Relaxed structures from a DFT study of the reaction N-H* + SiCl4 → N-SiCl3* + HCl (first ligand exchange) on α-cristobalite SiO2(101) with 4.9 NH2 per nm²

They can include metastable forms, forms that only their symmetry keeps from distorting, and reference structures, such as a clean host or a free molecule. Many lattices were held, and may come from another functional. Learned potentials proposed many of the starting structures, and made any amorphous part.

A slab (4 Cl, 24 H, 8 N, 56 O and 33 Si atoms), relaxed in r2SCAN+rVV10 with the first 40 atoms held:
125
Lattice="12.8567 0 0 -2.0524 12.6918 0 0 0 27.5" pbc="T T F"
H 7.08 2.814 6
H 3.353 5.987 6
H -0.375 9.16 6
H 8.755 12.333 6
H 1.73 0.184 6.474
H 10.859 3.357 6.474
H 7.132 6.53 6.474
H 3.405 9.703 6.474
O 5.86 1.102 7.332
O 2.133 4.275 7.332
O 11.262 7.448 7.332
O 7.535 10.621 7.332
Si 6.589 2.542 7.355
Si 2.862 5.715 7.355
Si -0.866 8.888 7.355
Si 8.264 12.061 7.355
Si 2.254 0.295 7.843
O 9.267 0.518 7.773
Si 11.383 3.467 7.843
O 5.539 3.691 7.773
Si 7.656 6.64 7.843
O 1.812 6.864 7.773
Si 3.929 9.813 7.843
O 10.941 10.037 7.773
O 0 2.816 7.898
O 9.129 5.989 7.898
O 5.402 9.162 7.898
O 1.675 12.335 7.898
Si 5.232 0.017 8.345
O 2.383 1.84 8.29
Si 1.505 3.19 8.345
O 11.512 5.013 8.29
Si 10.634 6.363 8.345
O 7.785 8.186 8.29
Si 6.907 9.536 8.345
O 4.058 11.358 8.29
O 7.806 2.577 8.414
O 4.078 5.75 8.414
O 0.351 8.923 8.414
O 9.481 12.096 8.414
Si 9.104 1.72 8.852
O 10.409 2.673 8.868
Si 5.377 4.893 8.853
O 6.682 5.847 8.868
Si 1.649 8.065 8.852
O 2.954 9.019 8.868
Si 10.778 11.238 8.852
O -0.773 12.192 8.868
O 5.268 0.651 9.825
O 1.537 3.825 9.825
O 10.667 6.999 9.825
O 6.944 10.173 9.824
O 8.895 1.155 10.354
O 5.177 4.332 10.356
O 1.444 7.499 10.353
O 10.571 10.671 10.353
Si 4.654 0.416 11.293
O 0.145 2.174 11.323
Si 0.925 3.592 11.294
O 9.273 5.346 11.317
Si 10.056 6.764 11.295
O 5.556 8.513 11.313
Si 6.333 9.933 11.292
O 1.823 11.689 11.321
O 3.628 1.617 11.626
O -0.097 4.795 11.631
O 9.033 7.965 11.635
O 5.306 11.134 11.628
Si 9.454 1.323 11.863
Si 5.729 4.499 11.869
Si 2.002 7.67 11.862
Si -1.727 10.842 11.862
O 10.926 0.678 11.992
O 7.204 3.861 12.009
O 3.475 7.027 11.993
O -0.253 10.198 11.99
O 9.563 2.874 12.311
O 5.832 6.05 12.322
O 2.111 9.223 12.304
O -1.618 12.395 12.302
O 5.848 0.438 12.383
Si 12.449 1.085 12.388
O 2.121 3.615 12.38
Si 8.731 4.264 12.394
O 11.252 6.787 12.382
Si 4.997 7.438 12.39
O 7.524 9.959 12.383
Si 1.268 10.605 12.389
Si 3.424 2.738 12.786
Si -0.298 5.918 12.791
Si 8.832 9.089 12.793
Si 5.103 12.256 12.786
O 8.456 0.531 12.87
O 4.729 3.697 12.862
O 1.007 6.879 12.87
O 10.135 10.053 12.871
N -0.187 1.749 13.947
N 8.984 4.934 13.941
N 5.219 8.13 13.934
N 1.49 11.27 13.946
H 5.042 9.128 14.037
H -0.367 2.744 14.068
H 8.788 5.923 14.088
H 1.304 12.264 14.07
N 3.154 1.973 14.288
N -0.548 5.164 14.301
N 8.578 8.336 14.304
N 4.848 11.506 14.297
H 2.168 1.873 14.522
H 11.33 5.07 14.558
H 7.599 8.232 14.557
H 3.871 11.417 14.563
H 12.301 1.235 14.736
H 4.867 7.635 14.742
H 1.131 10.751 14.737
H 8.724 4.396 14.755
H 3.687 2.266 15.092
H 0.013 5.455 15.087
H 9.129 8.639 15.093
H 5.423 11.774 15.081
Cl 6.744 2.331 15.255
Cl 4.96 5.05 15.89
Si 6.183 3.647 16.671
Cl 7.823 4.548 17.451
Cl 5.191 2.664 18.139

A slab (4 Cl, 24 H, 8 N, 56 O and 33 Si atoms), relaxed in r2SCAN+rVV10 with the first 40 atoms held:
125
Lattice="12.8567 0 0 -2.0524 12.6918 0 0 0 27.5" pbc="T T F"
H 7.08 2.814 6
H 3.353 5.987 6
H -0.375 9.16 6
H 8.755 12.333 6
H 1.73 0.184 6.474
H 10.859 3.357 6.474
H 7.132 6.53 6.474
H 3.405 9.703 6.474
O 5.86 1.102 7.332
O 2.133 4.275 7.332
O 11.262 7.448 7.332
O 7.535 10.621 7.332
Si 6.589 2.542 7.355
Si 2.862 5.715 7.355
Si -0.866 8.888 7.355
Si 8.264 12.061 7.355
Si 2.254 0.295 7.843
O 9.267 0.518 7.773
Si 11.383 3.467 7.843
O 5.539 3.691 7.773
Si 7.656 6.64 7.843
O 1.812 6.864 7.773
Si 3.929 9.813 7.843
O 10.941 10.037 7.773
O 0 2.816 7.898
O 9.129 5.989 7.898
O 5.402 9.162 7.898
O 1.675 12.335 7.898
Si 5.232 0.017 8.345
O 2.383 1.84 8.29
Si 1.505 3.19 8.345
O 11.512 5.013 8.29
Si 10.634 6.363 8.345
O 7.785 8.186 8.29
Si 6.907 9.536 8.345
O 4.058 11.358 8.29
O 7.806 2.577 8.414
O 4.078 5.75 8.414
O 0.351 8.923 8.414
O 9.481 12.096 8.414
Si 9.104 1.72 8.853
O 10.409 2.673 8.868
Si 5.376 4.893 8.852
O 6.682 5.846 8.868
Si 1.649 8.065 8.853
O 2.954 9.019 8.868
Si 10.778 11.238 8.851
O -0.773 12.191 8.868
O 5.268 0.652 9.825
O 1.541 3.83 9.823
O 10.669 7 9.824
O 6.945 10.171 9.825
O 10.569 10.665 10.349
O 8.902 1.157 10.356
O 5.166 4.325 10.351
O 1.44 7.499 10.353
Si 4.662 0.414 11.296
O 0.154 2.168 11.307
Si 0.933 3.588 11.293
O 9.289 5.339 11.316
Si 10.064 6.761 11.296
O 5.559 8.518 11.323
Si 6.339 9.935 11.296
O 1.836 11.684 11.321
O 3.635 1.611 11.64
O -0.093 4.784 11.641
O 9.037 7.958 11.643
O 5.318 11.14 11.634
Si 9.462 1.325 11.866
Si 5.731 4.493 11.858
Si 2.004 7.663 11.861
Si -1.72 10.834 11.855
O 10.936 0.684 11.997
O 7.205 3.849 11.977
O 3.48 7.021 11.978
O -0.246 10.191 11.975
O 9.565 2.876 12.316
O 5.842 6.045 12.301
O 2.114 9.214 12.309
O -1.608 12.388 12.29
O 5.858 0.438 12.383
Si 12.466 1.082 12.378
O 2.128 3.607 12.38
Si 8.723 4.261 12.385
O 11.261 6.784 12.382
Si 5 7.428 12.384
O 7.535 9.959 12.384
Si 1.274 10.598 12.384
Si 3.435 2.74 12.794
Si -0.293 5.91 12.798
Si 8.841 9.087 12.796
Si 5.112 12.26 12.793
O 8.47 0.531 12.876
O 4.739 3.702 12.869
O 1.015 6.867 12.872
O 10.147 10.046 12.87
N -0.141 1.74 13.933
N 8.931 4.942 13.935
N 5.214 8.089 13.944
N 1.484 11.266 13.942
H 8.753 5.939 14.048
H -0.353 2.727 14.074
H 5.021 9.082 14.067
H 1.298 12.261 14.061
N 3.18 1.995 14.307
N -0.562 5.165 14.309
N 8.585 8.344 14.311
N 4.853 11.508 14.301
H 2.199 1.895 14.556
H 11.313 5.088 14.564
H 7.607 8.245 14.568
H 3.875 11.424 14.568
H 12.391 1.205 14.726
H 8.571 4.436 14.732
H 4.852 7.568 14.731
H 1.118 10.751 14.731
H 3.735 2.289 15.096
H 0.002 5.438 15.1
H 9.142 8.644 15.097
H 5.431 11.766 15.086
Cl 9.48 1.834 15.734
Cl 12.321 2.359 17.349
Cl 9.989 4.686 17.335
Si 10.324 2.691 17.356
Cl 9.53 1.902 19.041

A slab (4 Cl, 24 H, 8 N, 56 O and 33 Si atoms), relaxed in r2SCAN+rVV10 with the first 40 atoms held:
125
Lattice="12.8567 0 0 -2.0524 12.6918 0 0 0 27.5" pbc="T T F"
H 7.08 2.814 6
H 3.353 5.987 6
H -0.375 9.16 6
H 8.755 12.333 6
H 1.73 0.184 6.474
H 10.859 3.357 6.474
H 7.132 6.53 6.474
H 3.405 9.703 6.474
O 5.86 1.102 7.332
O 2.133 4.275 7.332
O 11.262 7.448 7.332
O 7.535 10.621 7.332
Si 6.589 2.542 7.355
Si 2.862 5.715 7.355
Si -0.866 8.888 7.355
Si 8.264 12.061 7.355
Si 2.254 0.294 7.843
O 9.266 0.518 7.774
Si 11.383 3.467 7.843
O 5.539 3.691 7.774
Si 7.656 6.64 7.843
O 1.812 6.864 7.774
Si 3.929 9.813 7.843
O 10.942 10.037 7.774
O 0 2.816 7.898
O 9.129 5.989 7.898
O 5.402 9.162 7.898
O 1.675 12.335 7.898
Si 5.232 0.017 8.345
O 2.383 1.84 8.29
Si 1.505 3.19 8.345
O 11.512 5.013 8.29
Si 10.634 6.363 8.345
O 7.785 8.186 8.29
Si 6.907 9.536 8.345
O 4.058 11.358 8.29
O 7.806 2.577 8.414
O 4.078 5.75 8.414
O 0.351 8.923 8.414
O 9.48 12.096 8.414
Si 9.103 1.719 8.852
O 10.409 2.672 8.868
Si 5.377 4.894 8.853
O 6.682 5.847 8.868
Si 1.649 8.065 8.853
O 2.954 9.019 8.868
Si 10.778 11.238 8.852
O -0.773 12.191 8.868
O 5.278 0.649 9.824
O 1.537 3.824 9.826
O 10.668 6.999 9.825
O 6.937 10.177 9.824
O 8.893 1.152 10.351
O 5.176 4.339 10.358
O 1.443 7.498 10.353
O 10.566 10.673 10.351
Si 4.658 0.415 11.289
O 0.145 2.171 11.321
Si 0.927 3.588 11.296
O 9.284 5.344 11.324
Si 10.063 6.763 11.297
O 5.566 8.506 11.313
Si 6.334 9.933 11.295
O 1.827 11.689 11.316
O 3.633 1.621 11.605
O -0.094 4.791 11.639
O 9.038 7.962 11.641
O 5.304 11.127 11.649
Si 9.455 1.32 11.859
Si 5.729 4.497 11.871
Si 2.005 7.669 11.862
Si -1.725 10.842 11.858
O 10.928 0.672 11.983
O 7.205 3.86 12.006
O 3.48 7.028 11.989
O -0.251 10.197 11.974
O 9.567 2.872 12.303
O 5.829 6.044 12.342
O 2.111 9.222 12.303
O -1.615 12.394 12.302
O 5.847 0.439 12.385
Si 12.448 1.082 12.386
O 2.12 3.604 12.386
Si 8.732 4.259 12.393
O 11.26 6.788 12.382
Si 5 7.439 12.394
O 7.532 9.961 12.379
Si 1.269 10.604 12.382
Si 3.426 2.726 12.778
Si -0.292 5.916 12.796
Si 8.836 9.091 12.794
Si 5.102 12.262 12.797
O 8.46 0.531 12.869
O 4.732 3.686 12.86
O 1.016 6.874 12.874
O 10.142 10.051 12.871
N -0.195 1.746 13.945
N 8.971 4.921 13.949
N 5.216 8.142 13.933
N 1.48 11.27 13.939
H 5.038 9.14 14.031
H -0.382 2.74 14.067
H 8.774 5.912 14.077
H 1.271 12.261 14.059
N 3.155 1.948 14.271
N -0.548 5.171 14.308
N 8.576 8.351 14.309
N 4.846 11.534 14.317
H 2.179 1.887 14.548
H 11.33 5.069 14.563
H 7.595 8.261 14.563
H 3.871 11.439 14.587
H 12.296 1.228 14.732
H 8.62 4.4 14.741
H 4.855 7.649 14.738
H 1.123 10.746 14.727
H 3.762 2.133 15.054
H 0.01 5.464 15.097
H 9.135 8.646 15.095
H 5.428 11.798 15.096
Cl 3.799 5.308 15.669
Cl 6.246 3.069 15.77
Cl 6.834 6.194 16.632
Si 5.46 4.712 16.65
Cl 4.976 4.269 18.565

A slab (24 H, 8 N, 56 O and 32 Si atoms), relaxed in r2SCAN+rVV10 with the first 40 atoms held:
120
Lattice="12.8567 0 0 -2.0524 12.6918 0 0 0 27.5" pbc="T T F"
H 7.08 2.814 6
H 3.353 5.987 6
H -0.375 9.16 6
H 8.755 12.333 6
H 1.73 0.184 6.474
H 10.859 3.357 6.474
H 7.132 6.53 6.474
H 3.405 9.703 6.474
O 5.86 1.102 7.332
O 2.133 4.275 7.332
O 11.262 7.448 7.332
O 7.535 10.621 7.332
Si 6.589 2.542 7.355
Si 2.862 5.715 7.355
Si -0.866 8.888 7.355
Si 8.264 12.061 7.355
Si 2.254 0.294 7.843
O 9.266 0.518 7.774
Si 11.383 3.467 7.843
O 5.539 3.691 7.774
Si 7.656 6.64 7.843
O 1.812 6.864 7.774
Si 3.929 9.813 7.843
O 10.942 10.037 7.774
O 0 2.816 7.898
O 9.129 5.989 7.898
O 5.402 9.162 7.898
O 1.675 12.335 7.898
Si 5.232 0.017 8.345
O 2.383 1.84 8.29
Si 1.505 3.19 8.345
O 11.512 5.013 8.29
Si 10.634 6.363 8.345
O 7.785 8.186 8.29
Si 6.907 9.536 8.345
O 4.058 11.358 8.29
O 7.806 2.577 8.414
O 4.078 5.75 8.414
O 0.351 8.923 8.414
O 9.48 12.096 8.414
Si 5.376 4.896 8.845
Si 10.776 11.237 8.846
Si 9.106 1.719 8.856
O 10.41 2.674 8.867
O 6.682 5.847 8.868
Si 1.649 8.066 8.852
O 2.955 9.02 8.868
O -0.773 12.188 8.869
O 5.253 0.641 9.836
O 1.559 3.813 9.833
O 10.673 6.998 9.824
O 6.945 10.171 9.826
O 5.154 4.324 10.336
O 1.442 7.497 10.349
O 10.541 10.64 10.327
O 8.926 1.156 10.363
Si 4.661 0.383 11.311
O 0.207 2.134 11.313
Si 0.939 3.578 11.302
O 9.289 5.363 11.337
Si 10.072 6.78 11.302
O 5.542 8.529 11.321
Si 6.337 9.938 11.297
O 1.83 11.658 11.329
O -0.08 4.779 11.632
O 9.05 7.985 11.632
O 5.324 11.149 11.635
O 3.637 1.57 11.706
Si 5.734 4.508 11.833
Si -1.721 10.817 11.819
Si 9.464 1.344 11.88
O 7.203 3.852 11.936
Si 1.999 7.638 11.861
O -0.254 10.149 11.906
O 3.48 7.004 11.97
O 10.939 0.711 12.062
O -1.572 12.378 12.206
O 9.555 2.895 12.322
O 5.858 6.059 12.275
O 2.119 9.193 12.317
O 5.849 0.416 12.407
Si 12.485 1.06 12.382
O 2.123 3.611 12.416
Si 8.708 4.276 12.386
O 11.271 6.819 12.384
Si 4.996 7.428 12.376
O 7.525 9.958 12.393
Si 1.248 10.554 12.363
Si 3.439 2.751 12.794
O 4.73 3.731 12.837
Si -0.315 5.896 12.8
Si 8.842 9.101 12.796
Si 5.122 12.259 12.803
O 8.465 0.543 12.877
O 1.006 6.846 12.857
O 10.147 10.066 12.861
N 8.853 4.947 13.944
N 5.2 8.083 13.94
N 1.375 11.206 13.945
N -0.201 1.702 13.957
H 8.651 5.938 14.058
H 4.998 9.074 14.062
H 0.883 12.084 14.088
H 0.749 1.683 14.319
N 3.156 2.031 14.331
N -0.657 5.195 14.308
N 8.585 8.367 14.308
N 4.868 11.519 14.316
H -0.277 4.264 14.447
H 11.197 5.143 14.477
H 7.624 8.303 14.621
H 3.905 11.44 14.62
H 12.015 1.36 14.66
H 3.921 1.453 14.665
H 8.504 4.424 14.735
H 4.827 7.561 14.722
H 1.13 10.574 14.698
H 2.915 2.684 15.068
H 9.238 8.495 15.065
H 5.498 11.695 15.082

A slab (3 Cl, 23 H, 8 N, 56 O and 33 Si atoms), relaxed in r2SCAN+rVV10 with the first 40 atoms held:
123
Lattice="12.8567 0 0 -2.0524 12.6918 0 0 0 27.5" pbc="T T F"
H 7.08 2.814 6
H 3.353 5.987 6
H -0.375 9.16 6
H 8.755 12.333 6
H 1.73 0.184 6.474
H 10.859 3.357 6.474
H 7.132 6.53 6.474
H 3.405 9.703 6.474
O 5.86 1.102 7.332
O 2.133 4.275 7.332
O 11.262 7.448 7.332
O 7.535 10.621 7.332
Si 6.589 2.542 7.355
Si 2.862 5.715 7.355
Si -0.866 8.888 7.355
Si 8.264 12.061 7.355
Si 2.254 0.295 7.843
O 9.267 0.518 7.773
Si 11.383 3.467 7.843
O 5.539 3.691 7.773
Si 7.656 6.64 7.843
O 1.812 6.864 7.773
Si 3.929 9.813 7.843
O 10.941 10.037 7.773
O 0 2.816 7.898
O 9.129 5.989 7.898
O 5.402 9.162 7.898
O 1.675 12.335 7.898
Si 5.232 0.017 8.345
O 2.383 1.84 8.29
Si 1.505 3.19 8.345
O 11.512 5.013 8.29
Si 10.634 6.363 8.345
O 7.785 8.186 8.29
Si 6.907 9.536 8.345
O 4.058 11.358 8.29
O 7.806 2.577 8.414
O 4.078 5.75 8.414
O 0.351 8.923 8.414
O 9.481 12.096 8.414
Si 5.373 4.893 8.847
Si 1.651 8.066 8.85
Si 9.103 1.721 8.854
O 10.409 2.674 8.867
O 6.683 5.842 8.869
O 2.955 9.02 8.867
Si 10.779 11.238 8.853
O -0.773 12.191 8.868
O 5.266 0.654 9.824
O 1.54 3.823 9.827
O 10.695 6.978 9.833
O 6.94 10.168 9.828
O 5.13 4.322 10.338
O 1.451 7.494 10.348
O 8.898 1.174 10.363
O 10.573 10.667 10.352
Si 4.667 0.413 11.299
O 0.173 2.156 11.33
Si 0.941 3.581 11.301
O 9.29 5.319 11.318
Si 10.074 6.739 11.296
O 5.561 8.501 11.316
Si 6.339 9.919 11.301
O 1.835 11.686 11.32
O 3.637 1.606 11.649
O -0.087 4.778 11.647
O 9.048 7.941 11.611
O 5.311 11.111 11.655
Si 5.712 4.483 11.835
Si 9.458 1.32 11.875
O 7.186 3.823 11.895
Si 2.018 7.667 11.854
Si -1.72 10.826 11.862
O 10.937 0.695 11.988
O 3.488 7.016 11.986
O -0.242 10.19 11.978
Si 8.678 4.24 12.349
O 5.853 6.029 12.285
O 2.127 9.22 12.292
O -1.624 12.376 12.315
O 5.869 0.433 12.378
Si 12.462 1.078 12.398
O 9.541 2.872 12.359
O 2.135 3.606 12.389
O 11.24 6.736 12.417
Si 5.013 7.413 12.385
O 7.541 9.928 12.384
Si 1.279 10.599 12.384
Si 3.439 2.734 12.804
Si -0.275 5.904 12.805
Si 8.847 9.054 12.781
Si 5.113 12.246 12.805
O 8.479 0.502 12.869
O 4.739 3.701 12.863
O 1.012 6.885 12.855
O 10.15 10.015 12.865
N 8.71 4.951 13.923
N 5.256 8.06 13.944
N 1.497 11.258 13.943
N -0.176 1.739 13.955
H 8.741 5.979 13.953
H -0.339 2.737 14.076
H 5.061 9.047 14.097
H 1.318 12.252 14.073
N 3.204 2 14.323
N -0.451 5.178 14.333
N 8.606 8.248 14.269
N 4.861 11.515 14.323
H 7.629 8.153 14.537
H 2.233 1.888 14.598
H 3.882 11.4 14.572
H 12.293 1.237 14.743
H 11.478 5.041 14.711
H 4.964 7.515 14.744
H 1.143 10.739 14.735
H 3.778 2.296 15.098
H 0.205 5.41 15.063
H 9.173 8.508 15.063
H 5.397 11.853 15.109
Cl 7.09 2.654 15.18
Si 8.327 4.249 15.403
Cl 9.976 3.558 16.408
Cl 7.449 5.636 16.615

A slab (3 Cl, 23 H, 8 N, 56 O and 33 Si atoms), relaxed in r2SCAN+rVV10 with the first 40 atoms held:
123
Lattice="12.8567 0 0 -2.0524 12.6918 0 0 0 27.5" pbc="T T F"
H 7.08 2.814 6
H 3.353 5.987 6
H -0.375 9.16 6
H 8.755 12.333 6
H 1.73 0.184 6.474
H 10.859 3.357 6.474
H 7.132 6.53 6.474
H 3.405 9.703 6.474
O 5.86 1.102 7.332
O 2.133 4.275 7.332
O 11.262 7.448 7.332
O 7.535 10.621 7.332
Si 6.589 2.542 7.355
Si 2.862 5.715 7.355
Si -0.866 8.888 7.355
Si 8.264 12.061 7.355
Si 2.254 0.295 7.843
O 9.267 0.518 7.773
Si 11.383 3.467 7.843
O 5.539 3.691 7.773
Si 7.656 6.64 7.843
O 1.812 6.864 7.773
Si 3.929 9.813 7.843
O 10.941 10.037 7.773
O 0 2.816 7.898
O 9.129 5.989 7.898
O 5.402 9.162 7.898
O 1.675 12.335 7.898
Si 5.232 0.017 8.345
O 2.383 1.84 8.29
Si 1.505 3.19 8.345
O 11.512 5.013 8.29
Si 10.634 6.363 8.345
O 7.785 8.186 8.29
Si 6.907 9.536 8.345
O 4.058 11.358 8.29
O 7.806 2.577 8.414
O 4.078 5.75 8.414
O 0.351 8.923 8.414
O 9.481 12.096 8.414
Si 1.65 8.067 8.85
Si 9.103 1.719 8.852
O 10.408 2.673 8.867
Si 5.378 4.892 8.855
O 6.682 5.847 8.866
O 2.955 9.019 8.868
Si 10.779 11.238 8.852
O -0.774 12.193 8.867
O 5.266 0.653 9.824
O 1.525 3.827 9.828
O 10.663 7.011 9.817
O 6.941 10.168 9.827
O 8.895 1.149 10.349
O 1.445 7.498 10.349
O 5.191 4.326 10.359
O 10.576 10.665 10.35
Si 4.659 0.432 11.297
O 0.148 2.174 11.338
Si 0.933 3.587 11.305
O 9.28 5.358 11.323
Si 10.039 6.786 11.28
O 5.547 8.534 11.341
Si 6.331 9.949 11.301
O 1.818 11.71 11.335
O 3.64 1.642 11.622
O 9.015 7.983 11.617
O 5.315 11.16 11.628
O -0.1 4.784 11.665
Si 9.463 1.321 11.855
Si 5.739 4.507 11.873
Si 2.017 7.685 11.852
Si -1.716 10.832 11.859
O 10.933 0.669 11.977
O 7.215 3.871 12.031
O 3.479 7.024 11.987
O -0.242 10.191 11.984
O 9.587 2.878 12.282
O 5.845 6.062 12.305
O 2.13 9.236 12.287
O -1.606 12.387 12.297
O 5.857 0.458 12.38
Si 12.453 1.069 12.388
O 2.129 3.621 12.387
Si 8.749 4.261 12.391
O 11.25 6.826 12.352
Si 4.997 7.44 12.402
O 7.526 9.974 12.392
Si 1.275 10.611 12.394
Si 3.439 2.75 12.795
Si -0.303 5.964 12.754
Si 8.829 9.096 12.792
Si 5.109 12.277 12.793
O 8.466 0.548 12.873
O 4.737 3.721 12.876
O 1.001 6.908 12.856
O 10.143 10.045 12.866
N 9.043 4.911 13.949
N -0.189 1.711 13.957
N 5.202 8.094 13.963
N 1.494 11.254 13.957
H -0.435 2.684 14.107
H 8.816 5.897 14.088
H 5.03 9.09 14.087
H 1.314 12.246 14.1
N 3.196 1.976 14.295
N -0.611 5.303 14.313
N 8.591 8.326 14.294
N 4.855 11.522 14.299
H 11.249 5.068 14.41
H 2.216 1.881 14.55
H 7.62 8.228 14.575
H 3.877 11.411 14.553
H 12.362 1.158 14.746
H 8.714 4.377 14.743
H 4.823 7.58 14.747
H 1.16 10.718 14.748
H 3.731 2.305 15.086
H 9.178 8.584 15.074
H 5.409 11.811 15.091
Cl 2.184 5.267 15.596
Si 0.191 5.631 15.752
Cl -0.009 7.567 16.388
Cl -0.596 4.435 17.207

A slab (3 Cl, 23 H, 8 N, 56 O and 33 Si atoms), relaxed in r2SCAN+rVV10 with the first 40 atoms held:
123
Lattice="12.8567 0 0 -2.0524 12.6918 0 0 0 27.5" pbc="T T F"
H 7.08 2.814 6
H 3.353 5.987 6
H -0.375 9.16 6
H 8.755 12.333 6
H 1.73 0.184 6.474
H 10.859 3.357 6.474
H 7.132 6.53 6.474
H 3.405 9.703 6.474
O 5.86 1.102 7.332
O 2.133 4.275 7.332
O 11.262 7.448 7.332
O 7.535 10.621 7.332
Si 6.589 2.542 7.355
Si 2.862 5.715 7.355
Si -0.866 8.888 7.355
Si 8.264 12.061 7.355
Si 2.254 0.294 7.843
O 9.266 0.518 7.774
Si 11.383 3.467 7.843
O 5.539 3.691 7.774
Si 7.656 6.64 7.843
O 1.812 6.864 7.774
Si 3.929 9.813 7.843
O 10.942 10.037 7.774
O 0 2.816 7.898
O 9.129 5.989 7.898
O 5.402 9.162 7.898
O 1.675 12.335 7.898
Si 5.232 0.017 8.345
O 2.383 1.84 8.29
Si 1.505 3.19 8.345
O 11.512 5.013 8.29
Si 10.634 6.363 8.345
O 7.785 8.186 8.29
Si 6.907 9.536 8.345
O 4.058 11.358 8.29
O 7.806 2.577 8.414
O 4.078 5.75 8.414
O 0.351 8.923 8.414
O 9.48 12.096 8.414
Si 1.65 8.067 8.849
Si 9.103 1.719 8.852
O 10.409 2.673 8.868
Si 5.378 4.892 8.855
O 6.682 5.848 8.867
O 2.956 9.019 8.869
Si 10.778 11.238 8.852
O -0.774 12.193 8.868
O 5.268 0.652 9.824
O 1.523 3.827 9.829
O 10.664 7.011 9.818
O 6.943 10.167 9.828
O 8.894 1.149 10.35
O 1.445 7.496 10.347
O 10.575 10.665 10.349
O 5.189 4.327 10.358
Si 4.662 0.431 11.299
O 0.149 2.174 11.341
Si 0.934 3.587 11.307
O 9.285 5.356 11.323
Si 10.044 6.784 11.282
O 5.552 8.532 11.341
Si 6.336 9.947 11.303
O 1.818 11.712 11.335
O 3.646 1.643 11.625
O 9.019 7.979 11.623
O 5.32 11.157 11.631
O -0.098 4.782 11.673
Si 2.021 7.686 11.847
Si 9.465 1.319 11.854
Si 5.742 4.507 11.871
Si -1.713 10.83 11.856
O 10.936 0.667 11.971
O 7.219 3.87 12.024
O 3.483 7.022 11.978
O -0.238 10.187 11.975
O 9.591 2.876 12.283
O 5.849 6.061 12.305
O 2.138 9.238 12.277
O -1.602 12.385 12.293
O 5.86 0.453 12.382
Si 12.455 1.065 12.387
O 2.133 3.62 12.386
Si 8.752 4.259 12.39
O 11.254 6.825 12.355
Si 4.998 7.438 12.4
O 7.53 9.972 12.393
Si 1.278 10.609 12.39
Si 3.443 2.751 12.797
Si -0.297 5.966 12.758
Si 8.835 9.095 12.796
Si 5.113 12.274 12.796
O 8.471 0.546 12.873
O 4.741 3.721 12.876
O 1.007 6.913 12.854
O 10.149 10.044 12.865
N 9.04 4.909 13.949
N -0.189 1.701 13.958
N 5.195 8.09 13.963
N 1.492 11.246 13.956
H 12.406 2.668 14.118
H 8.812 5.893 14.089
H 5.017 9.085 14.087
H 1.3 12.235 14.105
N 3.198 1.984 14.299
N -0.591 5.32 14.327
N 8.6 8.334 14.301
N 4.863 11.526 14.305
H 11.273 5.076 14.437
H 2.22 1.897 14.563
H 7.632 8.24 14.592
H 3.889 11.423 14.575
H 12.376 1.135 14.744
H 8.712 4.372 14.742
H 4.811 7.573 14.744
H 1.167 10.701 14.743
H 3.748 2.296 15.086
H 9.199 8.583 15.074
H 5.439 11.792 15.088
Cl 2.218 5.305 15.586
Si 0.226 5.675 15.752
Cl 0.036 7.623 16.353
Cl -0.547 4.511 17.24
